Relaxed surfaces of AuRuTe4 (P2/m)

Miller indices refer to the conventional cell with roughly a = 5.4 Å, b = 4.1 Å, c = 7.5 Å, beta = 90.9°. A slab's termination, or an adsorbate's site, needn't be the most stable one. Unless it was free, the lattice is the bulk crystal's, which may come from another functional.

A (100) slab (3 Au, 3 Ru and 12 Te atoms), relaxed in r2SCAN+rVV10:
18
Lattice="4.0331 0 0 0 7.322 0 0 0 28.1401" pbc="T T F"
Te 0 4.041 7.07
Te 2.017 1.282 7.406
Ru 2.017 3.677 8.716
Au 0 7.305 8.668
Te 2.017 5.995 9.874
Te 0 2.829 10.258
Te 0 4.556 12.541
Te 2.017 1.389 12.842
Au 0 0.083 14.07
Ru 2.017 3.744 14.07
Te 2.017 6.098 15.298
Te 0 2.931 15.599
Te 0 4.659 17.882
Te 2.017 1.493 18.266
Ru 2.017 3.81 19.424
Au 0 0.182 19.472
Te 2.017 6.206 20.734
Te 0 3.447 21.07

A (111) slab (5 Au, 5 Ru and 20 Te atoms), relaxed in r2SCAN+rVV10:
30
Lattice="6.6859 0 0 2.3421 8.0244 0 0 0 26.7357" pbc="T T F"
Te 5.229 6.026 7.199
Au 1.969 0.9 7.548
Te 3.956 2.613 7.486
Te 7.296 3.955 7.68
Te 8.78 7.497 7.651
Ru 2.991 4.983 7.981
Te 2.074 1.58 10.2
Au 6.54 0.03 10.319
Ru 7.82 4.015 10.266
Te 3.508 5.103 10.403
Te 6.732 6.451 10.668
Te 5.407 2.939 10.758
Te 6.401 0.267 13.02
Te 1.138 3.775 13.047
Ru 5.424 2.695 13.368
Au 6.595 6.708 13.368
Te 3.025 1.615 13.688
Te 4.447 5.124 13.716
Te 5.441 2.451 15.978
Te 6.458 6.964 16.068
Te 0.654 0.288 16.333
Au 4.308 5.36 16.417
Ru 3.028 1.376 16.469
Te 2.089 3.81 16.536
Ru 1.171 0.408 18.754
Te 3.553 1.435 19.056
Te 4.411 5.918 19.084
Te 6.892 2.777 19.25
Au 2.193 4.491 19.188
Te 7.961 7.389 19.537

A (10-1) slab (4 Au, 4 Ru and 16 Te atoms), relaxed in r2SCAN+rVV10 with the first 12 atoms held:
24
Lattice="4.0331 0 0 0 8.9908 0 0 0 30.5725" pbc="T T F"
Te 2.017 7.673 11.552
Au 0 5.895 11.762
Te 2.017 4.118 11.973
Te 0 1.418 13.189
Ru 2.017 8.843 13.934
Te 0 7.277 14.678
Te 2.017 4.577 15.894
Au 0 2.8 16.105
Te 2.017 1.023 16.315
Te 0 7.314 17.531
Ru 2.017 5.748 18.276
Te 0 4.182 19.02
Te 2.017 1.593 7.251
Au 0 8.821 7.59
Te 2.017 7.085 7.716
Te 0 4.452 8.71
Ru 2.017 3.022 9.56
Te 0 1.422 10.327
Te 2.017 1.383 20.086
Au 0 8.626 20.451
Te 2.017 6.848 20.68
Te 0 4.08 21.913
Ru 2.017 2.359 22.388
Te 0 1.177 23.495
